Relaxed surfaces of TaZr3Zn2Re6 (P3m1)

Miller indices refer to the conventional cell with roughly a = 5.2 Å, c = 8.6 Å. A slab's termination, or an adsorbate's site, needn't be the most stable one. Unless it was free, the lattice is the bulk crystal's, which may come from another functional.

A (0001) slab (24 Re, 4 Ta, 8 Zn and 12 Zr atoms), relaxed in r2SCAN with the first 26 atoms held:
48
Lattice="5.1832 0 0 0 8.9776 0 0 0 32.2276" pbc="T T F"
Zn 0 0 11.808
Zn 2.592 4.489 11.808
Ta 0 2.993 12.409
Ta 2.592 7.481 12.409
Re 1.324 0.764 13.936
Re 3.859 0.764 13.936
Re 2.592 2.96 13.936
Re 1.268 5.253 13.936
Re 3.915 5.253 13.936
Re 0 7.449 13.936
Zr 0 2.993 15.547
Zr 2.592 7.481 15.547
Zn 0 0 16.114
Zn 2.592 4.489 16.114
Zr 2.592 1.496 16.692
Zr 0 5.985 16.692
Re 0 1.53 18.297
Re 1.267 3.724 18.297
Re 3.916 3.724 18.297
Re 2.592 6.018 18.297
Re 1.325 8.213 18.297
Re 3.858 8.213 18.297
Zr 2.592 1.496 19.874
Zr 0 5.985 19.874
Zn 0 0 20.422
Zn 2.592 4.489 20.422
Zn 0 0.001 7.494
Zr 2.592 1.439 8.198
Zr 0 6.032 8.235
Re 0 1.533 9.674
Re 1.283 3.738 9.664
Re 3.9 3.738 9.664
Re 2.592 5.983 9.677
Re 1.313 8.207 9.692
Re 3.87 8.207 9.692
Zr 2.592 1.512 11.264
Zr 0 5.968 11.273
Ta 0 2.975 21.012
Ta 2.592 7.495 20.998
Re 1.279 5.259 22.538
Re 3.904 5.259 22.538
Re 1.308 0.75 22.562
Re 3.875 0.75 22.562
Re 2.592 2.956 22.554
Re 0 7.484 22.551
Zr 0 3.049 24.031
Zr 2.592 7.428 23.99
Zn 2.592 4.484 24.741

A (0001) slab (12 Re, 2 Ta, 4 Zn and 6 Zr atoms), relaxed in r2SCAN with the first 12 atoms held:
24
Lattice="5.1832 0 0 -2.5916 4.4888 0 0 0 31.6606" pbc="T T F"
Zn 0 0 11.808
Ta 0 2.993 12.409
Re 1.324 0.764 13.936
Re 3.859 0.764 13.936
Re 2.592 2.96 13.936
Zr 0 2.993 15.547
Zn 0 0 16.114
Zr 2.592 1.496 16.692
Re 0 1.53 18.297
Re -1.267 3.724 18.297
Re 1.267 3.724 18.297
Zr 2.592 1.496 19.874
Zn 0 0 7.526
Zr 2.592 1.496 8.163
Re 0 1.512 9.685
Re -1.282 3.733 9.685
Re 1.282 3.733 9.685
Zr 2.592 1.496 11.273
Zn 0 0 20.422
Ta 0 2.993 20.992
Re 1.315 0.759 22.551
Re 3.868 0.759 22.551
Re 2.592 2.971 22.551
Zr 0 2.993 23.933
